Relaxed surfaces of GeCu2S2Te (Cc)

Miller indices refer to the conventional cell with roughly a = 6.7 Å, b = 11.6 Å, c = 6.7 Å, beta = 109.4°. A slab's termination, or an adsorbate's site, needn't be the most stable one. Unless it was free, the lattice is the bulk crystal's, which may come from another functional.

A (001) slab (8 Cu, 4 Ge, 8 S and 4 Te atoms), relaxed in r2SCAN+rVV10 with the first 12 atoms held:
24
Lattice="6.7342 0 0 -3.3671 5.8015 0 0 0 24.6571" pbc="T T F"
Cu -0.997 2.653 10.293
Ge 2.184 4.813 10.444
Cu 2.293 1.198 10.553
S 4.465 0.969 11.202
S 1.102 3 11.196
Te -2.112 4.769 11.185
Cu 1.277 3.149 13.455
Ge 4.458 0.988 13.607
Cu -2.167 4.604 13.716
Te 0.162 1.032 14.347
S 3.376 2.801 14.359
S 0.006 4.833 14.364
Ge -0.321 0.874 6.827
Te 2.134 0.908 7.9
Cu 3.429 3.027 7.935
Cu -0.039 4.543 7.856
S -1.149 2.671 8.046
S 2.14 4.806 8.158
Cu 3.532 2.774 16.659
Ge 0.002 4.893 16.798
Cu 0.174 1.168 16.919
S 2.37 0.98 17.416
S -1.039 3.018 17.366
Te 2.399 4.82 17.703

A (110) slab (16 Cu, 8 Ge, 16 S and 8 Te atoms), relaxed in r2SCAN+rVV10 with the first 18 atoms held:
48
Lattice="8.6639 0 0 -0.0241 10.2224 0 0 0 25.4849" pbc="T T F"
Te 5.892 3.729 10.959
Te 1.548 8.84 10.959
Cu 3.523 0.125 11.558
Cu 7.843 5.236 11.558
Te 2.349 2.342 11.952
Te 6.669 7.453 11.952
Cu 4.079 4.036 12.71
Cu 8.399 9.147 12.71
S 7.523 0.99 12.774
S 3.179 6.101 12.774
Cu 0.433 2.381 13.638
Cu 4.753 7.492 13.638
S 8.46 4.588 13.654
S 4.116 9.699 13.654
Ge 5.908 0.962 14.328
Ge 1.564 6.074 14.328
S 5.002 3.129 14.586
S 0.658 8.241 14.586
S 2.089 9.75 7.14
Cu 3.046 8.042 7.995
S 3.162 3.001 8.086
S 7.519 8.365 8.064
Cu 3.56 0.771 8.389
Ge 5.231 4.284 8.467
Cu 8.545 6.625 8.812
Ge 0.596 9.81 8.788
S 8.393 1.685 8.969
S 4.284 6.646 9.025
Ge 1.538 3.024 9.633
Ge 5.831 8.26 9.693
S 5.081 0.14 9.881
S 0.841 5.153 10.015
Cu 6.829 1.404 10.614
Cu 2.585 6.535 10.565
Ge 2.354 9.718 15.239
Ge 6.727 4.726 15.336
S 1.447 1.544 15.52
Cu 3.065 2.969 15.524
S 6.099 6.912 15.474
Cu 7.871 8.162 16.365
Cu 4.158 7.034 16.455
Te 2.515 5.155 16.572
Te 6.494 0.098 16.685
Cu 8.267 1.896 16.655
Cu 0.341 6.038 17.596
Te 2.968 8.883 17.648
Te 7.466 4.054 17.689
S 0.612 8.088 18.196

A (13-1) slab (16 Cu, 8 Ge, 16 S and 8 Te atoms), relaxed in r2SCAN+rVV10 with the first 24 atoms held:
48
Lattice="7.791 0 0 1.8935 10.0455 0 0 0 24.8537" pbc="T T F"
Cu 5.911 9.407 10.287
Cu 3.814 5.873 10.398
Ge 1.863 9.548 10.444
Ge 1.899 2.875 10.479
Cu 5.947 2.976 10.665
Cu 7.71 6.159 10.802
S 1.878 4.998 11.198
S 7.742 1.713 11.278
Te 3.888 8.259 11.302
S 7.705 8.408 11.274
Te 3.924 1.638 11.409
S 5.773 5.113 11.361
Cu 2.051 4.943 13.445
Cu 7.746 1.41 13.555
Ge 5.795 5.084 13.602
Ge 7.724 8.458 13.637
Cu 3.981 8.559 13.822
Cu 3.85 1.696 13.96
S 5.809 0.535 14.356
S 3.846 3.945 14.432
S 5.776 7.295 14.435
S 1.914 0.65 14.518
Te 7.819 3.796 14.459
Te 1.958 7.22 14.566
Ge 5.538 7.269 6.829
Ge 3.603 4.016 6.896
Cu 7.801 3.867 7.861
Cu 5.63 0.238 7.982
Cu 1.895 0.546 8.043
Te 5.643 2.736 8.049
Cu 2.116 7.344 8.021
S 5.575 9.311 8.026
S 1.857 2.767 8.19
S 3.865 6.036 8.158
Te 7.649 6.282 8.162
S 1.807 9.539 8.195
Cu 5.981 0.515 16.65
Ge 1.919 0.606 16.785
Ge 3.845 4.041 16.818
Cu 5.854 7.051 16.801
Cu 7.783 4.176 16.987
Cu 1.907 7.426 17.114
S 1.934 2.914 17.442
S 3.856 6.174 17.447
S 7.838 6.294 17.443
S 1.971 9.685 17.585
Te 5.844 2.782 17.846
Te 5.861 9.452 17.79

A (010) slab (8 Cu, 4 Ge, 8 S and 4 Te atoms), relaxed in r2SCAN+rVV10:
24
Lattice="6.7342 0 0 -2.1855 6.3253 0 0 0 23.9251" pbc="T T F"
Te 1.193 3.929 6.906
S 5.518 0.838 7.118
Ge -0.849 2.839 7.899
Cu 1.463 6.238 7.854
Cu -2.101 6.325 8.798
S 4.366 4.065 8.913
S 2.155 0.866 9.217
Cu 2.269 3.166 9.153
Cu -1.111 3.223 10.586
S 1.029 4.038 10.932
Ge 3.216 0.109 11.04
Te 5.701 0.724 11.037
Ge 2.123 3.272 12.886
Te 4.609 3.886 12.888
S 2.122 0.876 12.993
Cu -0.019 0.061 13.339
S 1.062 4.029 14.708
Cu 3.361 0.003 14.772
S 5.459 0.903 15.012
Cu -1.009 3.162 15.127
Ge -1.942 6.001 16.027
Cu 2.556 3.076 16.071
S 4.425 4 16.808
Te 2.286 0.767 17.019

A (110) slab (8 Cu, 4 Ge, 8 S and 4 Te atoms), relaxed in r2SCAN+rVV10 with the first 9 atoms held:
24
Lattice="6.7078 0 0 -1.097 6.6017 0 0 0 24.6622" pbc="T T F"
Cu 3.364 6.078 10.609
Te 2.071 0.303 10.959
Cu 2.187 2.765 11.558
Te -0.263 3.307 11.952
Cu -0.434 5.722 12.71
S 4.117 6.374 12.774
Cu 5.174 1.872 13.638
S 3.079 2.816 13.654
Ge 3.093 5.125 14.328
S 1.713 1.357 7.066
Cu 3.659 0.975 7.844
S -0.266 4.398 8.009
Cu 1.693 3.26 8.336
Ge 0.893 0.065 8.702
S 5.398 0.884 9.066
Ge 5.323 3.234 9.677
S 3.185 3.95 9.844
S 0.93 5.982 14.486
Ge 1.948 1.617 15.386
S -0.197 2.326 15.434
Cu -0.347 4.516 15.47
Cu 5.073 1.079 16.499
Te 4.241 5.19 16.6
Te 2.946 1.715 17.643

A (11-1) slab (12 Cu, 6 Ge, 12 S and 6 Te atoms), relaxed in r2SCAN+rVV10 with the first 12 atoms held:
36
Lattice="6.7078 0 0 2.2833 7.4489 0 0 0 27.8135" pbc="T T F"
S 4.176 0.762 12.076
Te 5.452 4.527 12.173
Cu 7.842 3.717 12.561
Cu 6.271 0.124 12.772
S 0.917 1.758 13.688
S 1.887 5.536 13.773
Ge 3.029 1.134 14.107
Cu 4.044 5.056 14.219
S 5.332 6.538 15.375
Te 4.214 2.888 15.526
Cu 6.664 2.234 15.671
Ge 7.57 5.872 15.738
Te 2.155 2.122 6.983
S 3.012 4.521 7.294
Cu 3.9 0.812 8.235
Cu 5.004 4.462 8.273
S 6.495 6.062 8.577
S 5.378 2.347 8.976
Ge 1.92 5.335 9.13
Cu 0.947 1.899 9.173
S 1.953 3.413 10.521
Te 3.095 7.184 10.482
Cu 5.576 6.577 10.615
Ge 4.223 2.782 10.827
S 7.546 3.87 17.033
Te 6.511 0.145 17.141
Cu 4.568 6.952 17.594
Cu 2.913 3.276 17.684
S 4.38 4.822 18.481
S 3.102 1.309 18.753
Ge 6.441 4.186 19.116
Cu 5.179 0.481 19.34
Cu 2.891 6.112 19.536
S 6.443 2.191 20.197
Ge 1.594 0.72 20.31
Te 7.458 5.807 20.81

A (100) slab (16 Cu, 8 Ge, 16 S and 8 Te atoms), relaxed in r2SCAN+rVV10 with the first 24 atoms held:
48
Lattice="6.6922 0 0 0 11.603 0 0 0 24.7245" pbc="T T F"
S 0.02 3 10.314
S 3.372 4.833 10.312
S 0.026 6.77 10.312
S 3.366 8.603 10.314
Te 3.305 1.032 10.455
Te 6.651 10.571 10.455
Ge 5.648 4.813 11.091
Ge 2.302 6.79 11.091
Cu 5.716 1.198 11.23
Cu 2.098 3.149 11.217
Cu 5.444 8.454 11.217
Cu 2.37 10.405 11.23
S 5.619 0.969 13.495
S 2.267 2.801 13.496
S 5.613 8.802 13.496
S 2.273 10.634 13.495
Te 5.552 4.769 13.637
Te 2.206 6.834 13.637
Ge 1.202 0.988 14.274
Ge 4.549 10.615 14.274
Cu 4.344 2.653 14.4
Cu 1.27 4.604 14.412
Cu 4.616 6.999 14.412
Cu 0.998 8.95 14.4
Te 1.057 4.93 6.924
Te 4.404 6.673 6.924
S 1.212 0.956 7.154
S 4.489 2.794 7.18
S 1.143 8.809 7.18
S 4.558 10.647 7.154
Ge 3.475 0.964 7.901
Cu 0.001 2.796 7.944
Cu 3.347 8.806 7.944
Ge 0.129 10.639 7.901
Cu 3.349 4.611 7.998
Cu 0.003 6.992 7.998
S 4.529 3.148 16.667
S 1.399 5.015 16.658
S 4.746 6.588 16.658
S 1.183 8.455 16.667
Cu 3.573 1.24 16.829
Cu 0.012 3.339 16.756
Cu 3.358 8.264 16.756
Cu 0.227 10.363 16.829
Te 1.104 1.073 16.869
Te 4.45 10.53 16.869
Ge 3.508 4.893 17.877
Ge 0.162 6.71 17.877

A (021) slab (12 Cu, 6 Ge, 12 S and 6 Te atoms), relaxed in r2SCAN+rVV10 with the first 14 atoms held:
36
Lattice="6.7342 0 0 1.1816 8.5829 0 0 0 26.7459" pbc="T T F"
Te 2.348 1.264 11.065
Cu 5.737 4.032 11.405
S 1.102 4.933 11.76
Cu 4.567 7.874 12.282
S 6.74 8.506 12.551
Cu 2.293 3.241 12.654
Cu 1.277 6.698 13.178
S 4.465 3.564 13.261
S 3.376 7.129 14.045
Ge 5.551 1.683 14.191
Te 1.255 2.199 14.724
Ge 4.458 5.35 14.873
Te 6.896 5.925 15.34
Cu 2.37 0.111 15.681
S 3.386 0.522 7.204
S 2.099 4.199 8.132
Cu 2.78 8.384 8.086
Cu 2.865 2.126 8.639
Cu 5.498 7.679 8.563
Cu 7.077 3.229 8.842
S 7.76 7.568 9.065
S 5.389 2.388 9.842
Ge 2.174 5.585 9.882
Te 4.645 6.127 10.372
Ge 6.603 0.712 10.652
S 4.446 1.016 15.997
Cu 1.314 3.985 16.533
S 3.496 4.595 16.819
Cu 6.725 7.863 16.972
S 2.226 8.153 17.395
Cu 4.677 2.728 17.532
S 6.839 3.07 18.16
Ge 3.031 6.304 18.624
Ge 0.781 1.17 19.216
Te 5.484 7.524 19.183
Te 3.491 1.594 19.52

A (13-3) slab (24 Cu, 12 Ge, 24 S and 12 Te atoms), relaxed in r2SCAN+rVV10 with the first 24 atoms held:
72
Lattice="11.6487 0 0 3.9749 10.9785 0 0 0 24.3962" pbc="T T F"
Cu 8.455 10.209 10.995
S 10.184 0.58 11.159
S 6.25 0.651 11.203
Cu 4.601 4.589 11.221
Ge 12.093 4.761 11.157
Cu 8.179 5.047 11.225
Te 2.58 6.149 11.23
S 10.177 6.143 11.205
Ge 4.352 10.28 11.179
Te 2.469 0.752 11.295
S 6.248 6.21 11.259
Cu 12.166 10.429 11.469
Cu 10.319 1.972 12.927
Ge 6.217 2.043 13.111
S 4.375 3.321 13.092
S 12.089 3.392 13.135
Ge 6.284 7.502 13.09
S 4.368 8.884 13.137
Te 8.309 3.494 13.227
Cu 10.441 7.33 13.154
Cu 14.018 7.788 13.158
Te 8.42 8.89 13.162
S 12.088 8.951 13.191
Cu 2.382 2.192 13.401
Te 2.386 0.71 7.08
Ge 4.222 4.558 7.097
Te 6.118 6.438 7.071
Ge 4.283 10.006 7.188
S 10.325 0.627 7.376
S 2.478 5.964 7.392
S 6.18 0.74 7.521
S 10.31 6.188 7.453
Cu 8.262 0.047 7.74
Cu 8.265 5.418 7.671
Cu 12.191 5.108 8.002
Cu 8.347 10.516 8.064
Cu 14.303 7.478 9.031
Cu 2.39 2.172 9.156
Te 8.363 3.471 9.223
Ge 10.212 7.517 9.205
Cu 10.392 1.848 9.25
Ge 6.205 2.078 9.262
S 8.286 8.712 9.314
Te 12.3 9.017 9.288
S 4.344 3.383 9.356
S 12.102 3.351 9.385
Cu 6.3 7.511 9.374
S 4.449 8.863 9.387
S 6.214 0.677 15.037
Cu 4.549 4.604 14.974
S 10.154 6.053 14.997
S 6.255 6.19 14.971
Ge 12.122 10.219 15.042
S 2.373 0.67 15.051
Ge 11.995 4.757 15.09
Te 2.522 6.143 15.132
Cu 4.671 10.128 15.09
Te 10.259 0.702 15.159
Cu 8.213 10.395 15.239
Cu 8.216 4.881 15.415
Cu 10.206 7.812 16.331
Cu 6.864 2.382 16.357
Cu 9.668 2.677 16.598
Cu 14.017 8.218 16.564
S 11.909 3.353 16.791
S 4.415 8.908 16.938
S 11.983 9.051 16.896
Ge 2.307 1.757 17.104
Ge 6.072 7.361 17.099
Te 4.573 3.329 17.168
Te 8.198 8.931 17.333
S 8.045 3.867 17.379

A (13-2) slab (20 Cu, 10 Ge, 20 S and 10 Te atoms), relaxed in r2SCAN+rVV10 with the first 24 atoms held:
60
Lattice="8.6639 0 0 2.5071 11.3757 0 0 0 26.1404" pbc="T T F"
Cu 1.699 0.894 11.082
Ge 2.772 4.914 11.059
Cu 3.871 8.68 11.19
Te 3.615 2.541 11.446
S 4.487 6.498 11.42
S 5.384 10.323 11.488
Cu 8.77 7.318 12.145
Ge 9.68 11.318 12.34
S 8.789 1.472 12.613
Cu 8.075 3.67 12.657
S 9.693 5.302 12.671
Te 10.583 8.977 12.785
Cu 5.124 6.087 13.589
Ge 6.197 10.108 13.566
Cu 4.789 2.498 13.698
S 5.405 0.316 13.928
S 6.303 4.141 13.996
Te 7.041 7.734 13.954
Cu 1.025 1.135 14.652
Ge 1.935 5.136 14.847
S 3.551 6.666 15.121
Cu 2.837 8.864 15.164
S 4.455 10.495 15.179
Te 2.838 2.795 15.292
Ge 2.739 1 7.183
Te 6.574 10.119 7.456
S 4.365 2.48 7.652
S 5.336 6.223 7.781
Cu 4.899 8.375 7.897
Cu 3.867 4.576 8.067
Ge 10.246 11.305 8.253
S 1.07 1.15 8.946
Te 2.678 8.933 8.873
S 1.896 5.133 9.003
Cu 9.359 3.289 9.152
Cu 9.662 7.136 9.282
Cu 5.347 2.107 9.627
Ge 6.21 6.104 9.789
Cu 7.057 9.917 9.964
S 6.229 0.095 10.233
Te 7.161 3.767 10.238
S 7.758 7.716 10.171
Ge 6.974 3.932 16.128
Cu 8.591 11.228 16.101
Cu 8.095 7.686 16.296
S 8.833 5.495 16.387
S 9.682 9.272 16.405
Te 7.954 1.59 16.511
Cu 4.445 6.369 17.22
Ge 5.422 10.392 17.379
S 4.518 0.524 17.563
Cu 3.817 2.701 17.723
S 5.479 4.37 17.662
Cu 1.386 4.604 18.046
Te 6.24 8.029 17.991
Cu 1.015 1.824 18.319
Ge 10.385 9.213 18.611
S 3.659 10.877 18.654
Te 2.653 6.673 19.018
S 2.348 3.18 19.33

A (31-1) slab (20 Cu, 10 Ge, 20 S and 10 Te atoms), relaxed in r2SCAN+rVV10 with the first 24 atoms held:
60
Lattice="8.6639 0 0 -3.4496 12.9427 0 0 0 25.312" pbc="T T F"
S 5.002 5.107 10.804
Ge 6.744 6.765 10.778
Cu 8.423 0.505 10.924
Te 3.244 11.592 10.97
S 4.14 1.41 11.538
Ge 5.908 3.041 11.505
Cu 4.418 9.421 11.571
Te 2.467 7.803 11.679
S 1.612 4.113 12.257
S -0.246 10.727 12.295
Cu 3.384 5.527 12.38
Cu 1.327 12.354 12.474
S 0.682 0.496 13.007
Ge 2.424 2.154 12.982
Cu 0.654 8.836 13.128
Te -1.076 6.98 13.173
S 5.034 9.741 13.741
Ge -1.862 11.372 13.709
Cu 0.098 4.81 13.774
Te 6.81 3.192 13.883
S 4.098 6.115 14.499
S 2.506 12.444 14.461
Cu 7.728 0.915 14.584
Cu 5.671 7.742 14.678
Te 4.276 3.28 7.437
S 4.079 10.371 7.394
S 1.477 12.86 7.743
S 2.859 6.873 7.858
Te 1.738 2.519 8.293
Cu 4.318 8.457 8.482
Cu 5.918 1.672 8.638
Ge 2.42 11.049 8.581
S 0.56 9.598 8.671
Cu 3.966 5.299 8.886
Te -2.122 12.537 9.1
Cu 3.542 0.948 9.282
S -0.27 5.971 9.364
Ge 1.412 7.608 9.358
S 5.928 8.715 10.013
S 7.46 2.389 10.063
Cu 0.599 3.96 10.171
Cu -1.025 10.338 10.157
S 1.662 8.769 15.126
Ge 3.235 10.443 15.206
Te 3.23 2.452 15.408
Cu 5.059 4.265 15.429
Cu 4.185 0.159 15.52
S 0.792 5.471 15.896
Cu 0.935 3.298 16.047
Cu -0.306 9.136 16.041
Ge 2.857 6.894 16.248
Te -1.086 11.529 16.187
S -1.832 7.712 16.732
S -0.33 1.653 16.764
Cu 5.301 12.443 16.845
Cu 4.793 8.379 17.121
Ge 6.123 2.135 17.265
S 6.047 4.398 17.461
Ge -0.726 5.893 17.742
Te 3.781 10.598 17.687

A (11-2) slab (16 Cu, 8 Ge, 16 S and 8 Te atoms), relaxed in r2SCAN+rVV10 with the first 18 atoms held:
48
Lattice="6.7078 0 0 -1.0442 11.6291 0 0 0 27.9046" pbc="T T F"
S 0.849 8.013 11.811
Cu 1.76 1.181 11.925
S 3.049 3.015 12.34
Cu 2.944 7.732 12.713
S 4.298 9.6 12.847
Ge 5.287 2.566 12.952
Te -0.159 4.72 13.466
Ge -0.299 9.213 13.492
Te 0.887 11.404 14.03
Cu 2.231 4.152 14.161
Cu 3.337 10.874 14.439
S 2.984 6.313 14.485
S 5.273 1.271 14.979
Cu 5.141 6.069 15.093
S -0.278 7.902 15.508
Cu 0.66 0.99 15.881
S 2.014 2.859 16.015
Ge 1.959 7.453 16.12
Te 5.011 5.704 7.396
S 1.832 8.012 8.337
Cu 0.469 6.288 8.432
S 4.44 3.536 8.652
Cu 4.082 7.755 8.777
S 5.307 9.625 9.21
S 1.033 4.535 9.703
Ge 0.741 9.337 9.741
Cu 6.132 2.988 9.946
Te 1.984 11.546 10.048
Ge 3.164 4.348 10.37
Cu 4.303 10.795 10.876
Te 4.29 6.544 10.981
Cu 0.038 5.926 11.23
S 6.279 1.309 11.388
Te 3.14 9.646 16.643
Ge 4.13 2.424 16.679
Cu 1.1 4.416 17.235
Te 5.324 4.601 17.32
Cu 5.631 9.24 17.273
S -0.265 11.32 17.678
S 1.815 6.321 18.104
Cu 3.976 6.424 18.429
S 4.115 1.132 18.534
Cu 1.793 10.803 18.524
S 5.42 7.889 19.107
Ge 4.883 11.454 19.344
Cu 3.742 9.284 19.485
Ge 0.645 7.179 20.216
Te 1.634 9.578 20.785
